Relaxed surfaces of TaSc3B6 (Amm2)

Miller indices refer to the conventional cell with roughly a = 3.1 Å, b = 3.4 Å, c = 19.9 Å. A slab's termination, or an adsorbate's site, needn't be the most stable one. Unless it was free, the lattice is the bulk crystal's, which may come from another functional.

A (001) slab (12 B, 6 Sc and 2 Ta atoms), relaxed in r2SCAN with the first 10 atoms held:
20
Lattice="3.1365 0 0 0 3.4792 0 0 0 32.8469" pbc="T T F"
B 0 1.74 11.945
Sc 1.568 0 12.89
B 0 1.74 13.789
B 1.568 1.74 14.776
Ta 0 0 15.463
Sc 1.568 1.74 17.384
B 0 0 18.254
B 1.568 0 19.167
Sc 0 1.74 20.081
B 1.568 0 20.978
Sc 1.568 0 7.495
B 0 1.74 8.359
B 1.568 1.74 9.237
Sc 0 0 10.146
B 1.568 1.74 11.056
B 0 0 21.873
Sc 1.568 1.74 22.836
B 0 0 23.719
B 1.568 0 24.694
Ta 0 1.74 25.322
